Relaxed surfaces of CaNiGe2 (Cmcm)

Miller indices refer to the conventional cell with roughly a = 4.2 Å, b = 17.1 Å, c = 4.1 Å. A slab's termination, or an adsorbate's site, needn't be the most stable one. Unless it was free, the lattice is the bulk crystal's, which may come from another functional.

A (110) slab with H added as an adsorbate (Ca12Ge24HNi12), relaxed in r2SCAN with the first 24 atoms held:
49
Lattice="8.108 0 0 0 8.7925 0 0 0 26.3914" pbc="T T F"
Ca 1.014 6.831 6.474
Ca 5.068 6.831 6.474
Ge 3.041 4.558 6.817
Ge 7.095 4.558 6.817
Ge 1.014 1.201 7.308
Ge 5.068 1.201 7.308
Ni 1.014 3.511 7.257
Ni 5.068 3.511 7.257
Ge 3.041 8.626 7.941
Ge 7.095 8.626 7.941
Ni 3.041 6.361 8.593
Ni 7.095 6.361 8.593
Ge 1.014 5.147 8.947
Ge 5.068 5.147 8.947
Ca 3.041 2.731 9.425
Ca 7.095 2.731 9.425
Ca 1.014 8.023 10.312
Ca 5.068 8.023 10.312
Ge 3.041 5.661 10.913
Ge 7.095 5.661 10.913
Ni 1.014 4.473 11.236
Ni 5.068 4.473 11.236
Ge 1.014 2.233 11.797
Ge 5.068 2.233 11.797
Ge 3.039 0.794 12.094
Ge 7.096 0.794 12.094
Ni 3.053 7.341 12.656
Ni 7.082 7.341 12.656
Ge 1.014 6.173 12.935
Ge 5.068 6.144 13.003
Ca 3.042 3.803 13.567
Ca 7.094 3.803 13.567
Ca 1.014 0.265 14.471
Ca 5.068 0.279 14.461
Ge 3.059 6.657 14.957
Ge 7.076 6.657 14.957
Ni 1.014 5.517 15.264
Ni 5.068 5.452 15.341
Ge 1.014 3.217 15.897
Ge 5.068 3.187 15.937
Ge 3.042 1.818 16.528
Ge 7.093 1.818 16.528
Ni 3.048 8.287 16.663
Ni 7.087 8.287 16.663
Ge 5.068 7.241 17.091
Ge 1.014 7.354 17.213
Ca 2.995 4.977 17.436
Ca 7.14 4.977 17.436
H 1.014 5.994 18.264

A (110) slab with H added as an adsorbate (Ca12Ge24HNi12), relaxed in r2SCAN with the first 24 atoms held:
49
Lattice="8.108 0 0 0 8.7925 0 0 0 26.3914" pbc="T T F"
Ca 1.014 6.831 6.474
Ca 5.068 6.831 6.474
Ge 3.041 4.558 6.817
Ge 7.095 4.558 6.817
Ge 1.014 1.201 7.308
Ge 5.068 1.201 7.308
Ni 1.014 3.511 7.257
Ni 5.068 3.511 7.257
Ge 3.041 8.626 7.941
Ge 7.095 8.626 7.941
Ni 3.041 6.361 8.593
Ni 7.095 6.361 8.593
Ge 1.014 5.147 8.947
Ge 5.068 5.147 8.947
Ca 3.041 2.731 9.425
Ca 7.095 2.731 9.425
Ca 1.014 8.023 10.312
Ca 5.068 8.023 10.312
Ge 3.041 5.661 10.913
Ge 7.095 5.661 10.913
Ni 1.014 4.473 11.236
Ni 5.068 4.473 11.236
Ge 1.014 2.233 11.797
Ge 5.068 2.233 11.797
Ge 3.039 0.797 12.105
Ge 7.097 0.79 12.113
Ni 3.041 7.341 12.655
Ni 7.092 7.335 12.655
Ge 1.016 6.149 12.981
Ge 5.065 6.151 12.982
Ca 3.038 3.789 13.565
Ca 7.101 3.793 13.581
Ca 1.01 0.252 14.475
Ca 5.069 0.275 14.466
Ge 7.068 6.647 14.938
Ge 3.058 6.662 14.929
Ni 5.05 5.42 15.302
Ni 1.03 5.479 15.328
Ge 1.041 3.182 15.925
Ge 5.05 3.161 15.944
Ge 7.11 1.833 16.531
Ge 3.041 1.77 16.562
Ni 7.098 8.333 16.633
Ni 3.026 8.239 16.706
Ge 5.133 7.226 17.037
Ge 0.926 7.196 17.109
Ca 7.089 4.928 17.409
Ca 3.045 4.998 17.412
H 2.606 7.415 17.954

A (110) slab with H added as an adsorbate (Ca12Ge24HNi12), relaxed in r2SCAN with the first 24 atoms held:
49
Lattice="8.108 0 0 0 8.7925 0 0 0 26.3914" pbc="T T F"
Ca 1.014 6.831 6.474
Ca 5.068 6.831 6.474
Ge 3.041 4.558 6.817
Ge 7.095 4.558 6.817
Ge 1.014 1.201 7.308
Ge 5.068 1.201 7.308
Ni 1.014 3.511 7.257
Ni 5.068 3.511 7.257
Ge 3.041 8.626 7.941
Ge 7.095 8.626 7.941
Ni 3.041 6.361 8.593
Ni 7.095 6.361 8.593
Ge 1.014 5.147 8.947
Ge 5.068 5.147 8.947
Ca 3.041 2.731 9.425
Ca 7.095 2.731 9.425
Ca 1.014 8.023 10.312
Ca 5.068 8.023 10.312
Ge 3.041 5.661 10.913
Ge 7.095 5.661 10.913
Ni 1.014 4.473 11.236
Ni 5.068 4.473 11.236
Ge 1.014 2.233 11.797
Ge 5.068 2.233 11.797
Ge 3.041 0.796 12.104
Ge 7.095 0.79 12.113
Ni 3.041 7.342 12.65
Ni 7.095 7.329 12.674
Ge 1.018 6.151 12.979
Ge 5.063 6.151 12.979
Ca 3.041 3.779 13.577
Ca 7.095 3.821 13.561
Ca 1.028 0.26 14.446
Ca 5.053 0.26 14.446
Ge 3.041 6.633 14.932
Ge 7.095 6.687 14.987
Ni 1.007 5.429 15.301
Ni 5.074 5.429 15.301
Ge 1.057 3.197 15.998
Ge 5.024 3.197 15.998
Ge 7.095 1.835 16.363
Ge 3.041 1.764 16.543
Ni 3.041 8.259 16.644
Ni 7.095 8.357 16.681
Ge 1.004 7.233 17.057
Ge 5.077 7.233 17.057
Ca 3.041 5.013 17.445
Ca 7.095 4.98 17.424
H 7.095 0.744 17.764

A (110) slab with S added as an adsorbate (Ca12Ge24Ni12S), relaxed in r2SCAN with the first 24 atoms held:
49
Lattice="8.108 0 0 0 8.7925 0 0 0 26.3914" pbc="T T F"
Ca 1.014 6.831 6.474
Ca 5.068 6.831 6.474
Ge 3.041 4.558 6.817
Ge 7.095 4.558 6.817
Ge 1.014 1.201 7.308
Ge 5.068 1.201 7.308
Ni 1.014 3.511 7.257
Ni 5.068 3.511 7.257
Ge 3.041 8.626 7.941
Ge 7.095 8.626 7.941
Ni 3.041 6.361 8.593
Ni 7.095 6.361 8.593
Ge 1.014 5.147 8.947
Ge 5.068 5.147 8.947
Ca 3.041 2.731 9.425
Ca 7.095 2.731 9.425
Ca 1.014 8.023 10.312
Ca 5.068 8.023 10.312
Ge 3.041 5.661 10.913
Ge 7.095 5.661 10.913
Ni 1.014 4.473 11.236
Ni 5.068 4.473 11.236
Ge 1.014 2.233 11.797
Ge 5.068 2.233 11.797
Ge 3.032 0.789 12.077
Ge 7.103 0.789 12.077
Ni 3.052 7.34 12.664
Ni 7.083 7.34 12.664
Ge 1.014 6.181 12.933
Ge 5.068 6.153 13.001
Ca 3.045 3.805 13.569
Ca 7.091 3.805 13.569
Ca 5.068 0.312 14.426
Ca 1.014 0.254 14.483
Ge 3.069 6.642 14.975
Ge 7.066 6.642 14.975
Ni 5.068 5.423 15.315
Ni 1.014 5.524 15.274
Ge 1.014 3.225 15.873
Ge 5.068 3.207 15.972
Ge 3.031 1.845 16.497
Ge 7.104 1.845 16.497
Ni 3.053 8.326 16.607
Ni 7.082 8.326 16.607
Ge 5.068 7.273 16.991
Ge 1.014 7.501 17.303
Ca 2.982 4.991 17.55
Ca 7.153 4.991 17.55
S 1.014 6.035 19.057

A (110) slab with S added as an adsorbate (Ca12Ge24Ni12S), relaxed in r2SCAN with the first 24 atoms held:
49
Lattice="8.108 0 0 0 8.7925 0 0 0 26.3914" pbc="T T F"
Ca 1.014 6.831 6.474
Ca 5.068 6.831 6.474
Ge 3.041 4.558 6.817
Ge 7.095 4.558 6.817
Ge 1.014 1.201 7.308
Ge 5.068 1.201 7.308
Ni 1.014 3.511 7.257
Ni 5.068 3.511 7.257
Ge 3.041 8.626 7.941
Ge 7.095 8.626 7.941
Ni 3.041 6.361 8.593
Ni 7.095 6.361 8.593
Ge 1.014 5.147 8.947
Ge 5.068 5.147 8.947
Ca 3.041 2.731 9.425
Ca 7.095 2.731 9.425
Ca 1.014 8.023 10.312
Ca 5.068 8.023 10.312
Ge 3.041 5.661 10.913
Ge 7.095 5.661 10.913
Ni 1.014 4.473 11.236
Ni 5.068 4.473 11.236
Ge 1.014 2.233 11.797
Ge 5.068 2.233 11.797
Ge 3.042 0.79 12.118
Ge 7.093 0.795 12.108
Ni 7.087 7.339 12.635
Ni 3.038 7.331 12.684
Ge 5.062 6.148 12.993
Ge 1.01 6.156 12.984
Ca 3.037 3.806 13.566
Ca 7.104 3.8 13.574
Ca 1.021 0.262 14.468
Ca 5.063 0.266 14.463
Ge 7.049 6.641 14.903
Ge 3.051 6.693 14.989
Ni 5.034 5.427 15.329
Ni 1.022 5.491 15.354
Ge 5.065 3.14 15.886
Ge 1.053 3.183 15.905
Ge 7.122 1.83 16.511
Ge 3.071 1.771 16.552
Ni 7.125 8.339 16.609
Ni 3.121 8.256 16.804
Ge 5.201 7.202 17.019
Ge 0.966 7.262 17.048
Ca 7.105 4.891 17.395
Ca 3.077 4.881 17.478
S 2.504 7.186 18.739
